Relaxed structures: Pt(001) on Mg2SiO4(100) (olivine structure)

The metal film is strained to fit the substrate, and the learned potential PET-MAD placed it. DFT then relaxed the substrate's upper half and the film's two nearest planes, with the rest of the film rigid.

The substrate's slab alone (32 Mg, 64 O and 16 Si atoms), relaxed in r2SCAN+rVV10:
112
Lattice="-5.9557 9.4864 0 -5.9557 -9.4864 0 0 0 28.1718" pbc="T T F"
Mg -7.447 -6.914 5.5
Mg -7.447 -2.17 5.5
Mg -1.492 -2.17 5.5
Mg -7.447 2.573 5.5
O -5.801 -6.078 5.678
O -9.093 -1.334 5.678
O -5.801 -1.334 5.678
O -3.137 -1.334 5.678
O -9.093 3.409 5.678
O -5.801 3.409 5.678
O -3.137 3.409 5.678
O -5.801 8.152 5.678
Si -4.469 -6.73 6.356
Si -10.425 -1.987 6.356
Si -4.469 -1.987 6.356
Si -4.469 2.757 6.356
O -4.469 -3.578 6.511
O -10.424 1.165 6.511
O -4.469 1.166 6.511
O -4.469 5.909 6.511
O -7.447 -3.488 6.859
O -7.447 1.255 6.859
O -1.491 1.255 6.859
O -7.447 5.998 6.859
Mg -5.908 -4.72 7.341
Mg -3.03 -4.72 7.342
Mg -11.864 0.024 7.341
Mg -8.986 0.024 7.342
Mg -5.908 0.024 7.341
Mg -3.03 0.024 7.342
Mg -5.908 4.767 7.341
Mg -3.03 4.767 7.342
O -4.469 -6.024 7.875
O -10.424 -1.28 7.875
O -4.469 -1.281 7.875
O -4.469 3.463 7.875
O -7.446 -5.875 8.245
O -7.446 -1.132 8.245
O -1.491 -1.131 8.245
O -7.446 3.612 8.245
Si -7.446 -2.739 8.363
Si -7.446 2.004 8.363
Si -1.49 2.004 8.363
Si -7.446 6.747 8.363
O -6.149 -8.188 9.05
O -6.149 -3.444 9.05
O -6.149 1.299 9.05
O -6.149 6.042 9.05
O -8.743 -3.445 9.05
O -2.788 -3.445 9.05
O -8.743 1.299 9.05
O -2.788 1.299 9.05
Mg -4.467 -2.413 9.618
Mg -10.423 2.33 9.618
Mg -4.467 2.33 9.618
Mg -4.467 7.074 9.618
Mg -7.446 -4.774 10.202
Mg -7.446 -0.03 10.202
Mg -1.491 -0.03 10.202
Mg -7.446 4.713 10.202
O -5.767 -5.814 10.746
O -9.126 -1.071 10.746
O -5.767 -1.071 10.746
O -3.171 -1.071 10.746
O -9.126 3.673 10.746
O -5.767 3.673 10.746
O -3.171 3.673 10.746
O -5.767 8.416 10.746
Si -4.469 -5.108 11.431
Si -10.425 -0.365 11.431
Si -4.469 -0.365 11.431
Si -4.469 4.378 11.431
O -4.469 -3.501 11.55
O -10.424 1.243 11.55
O -4.469 1.243 11.55
O -4.469 5.986 11.55
O -7.447 -3.645 11.928
O -7.447 1.098 11.928
O -1.491 1.098 11.928
O -7.447 5.841 11.928
Mg -6.007 -7.086 12.455
Mg -8.887 -2.343 12.456
Mg -6.007 -2.343 12.455
Mg -2.931 -2.343 12.456
Mg -8.887 2.4 12.456
Mg -6.007 2.4 12.455
Mg -2.931 2.4 12.456
Mg -6.007 7.144 12.455
O -4.469 -5.856 12.938
O -10.425 -1.113 12.938
O -4.469 -1.113 12.938
O -4.469 3.631 12.938
O -7.447 -5.943 13.286
O -7.447 -1.2 13.286
O -1.491 -1.2 13.286
O -7.447 3.543 13.286
Si -7.447 -4.353 13.447
Si -7.447 0.391 13.447
Si -1.491 0.391 13.447
Si -7.447 5.134 13.447
O -6.115 -8.444 14.124
O -8.779 -3.7 14.124
O -6.115 -3.7 14.124
O -2.823 -3.7 14.124
O -8.779 1.043 14.124
O -6.115 1.043 14.124
O -2.823 1.043 14.124
O -6.115 5.786 14.124
Mg -4.469 -4.537 14.296
Mg -10.425 0.206 14.296
Mg -4.469 0.206 14.296
Mg -4.469 4.949 14.296

The strained film alone (60 Pt atoms), relaxed in r2SCAN+rVV10:
60
Lattice="-5.9557 9.4864 0 -5.9557 -9.4864 0 0 0 28.1718" pbc="T T F"
Pt -5.978 -8.758 16.496
Pt -5.978 -4.964 16.496
Pt -7.963 -3.066 16.496
Pt -3.992 -3.067 16.496
Pt -9.948 -1.169 16.496
Pt -5.978 -1.169 16.496
Pt -2.007 -1.169 16.496
Pt -7.963 0.728 16.496
Pt -3.992 0.728 16.496
Pt -9.948 2.625 16.496
Pt -5.978 2.625 16.496
Pt -2.007 2.625 16.496
Pt -7.963 4.523 16.496
Pt -3.992 4.523 16.496
Pt -5.978 6.42 16.496
Pt -5.976 -6.86 18.445
Pt -7.961 -4.963 18.445
Pt -3.991 -4.962 18.445
Pt -9.946 -3.065 18.445
Pt -5.976 -3.065 18.445
Pt -2.005 -3.065 18.445
Pt -7.961 -1.168 18.445
Pt -3.991 -1.168 18.445
Pt -9.946 0.729 18.445
Pt -5.976 0.729 18.445
Pt -2.005 0.729 18.445
Pt -7.961 2.627 18.445
Pt -3.991 2.627 18.445
Pt -5.976 4.524 18.445
Pt -5.976 8.318 18.445
Pt -5.972 -8.755 20.419
Pt -5.972 -4.96 20.419
Pt -7.958 -3.063 20.419
Pt -3.987 -3.063 20.419
Pt -9.943 -1.166 20.419
Pt -5.972 -1.166 20.419
Pt -2.002 -1.166 20.419
Pt -7.958 0.732 20.419
Pt -3.987 0.732 20.419
Pt -9.943 2.629 20.419
Pt -5.972 2.629 20.419
Pt -2.002 2.629 20.419
Pt -7.958 4.526 20.419
Pt -3.987 4.526 20.419
Pt -5.972 6.424 20.419
Pt -5.972 -6.857 22.382
Pt -7.958 -4.96 22.382
Pt -3.987 -4.96 22.382
Pt -9.943 -3.063 22.382
Pt -5.972 -3.063 22.382
Pt -2.002 -3.063 22.382
Pt -7.958 -1.165 22.382
Pt -3.987 -1.166 22.382
Pt -9.943 0.732 22.382
Pt -5.972 0.732 22.382
Pt -2.002 0.732 22.382
Pt -7.958 2.629 22.382
Pt -3.987 2.629 22.382
Pt -5.972 4.526 22.382
Pt -5.972 8.321 22.382
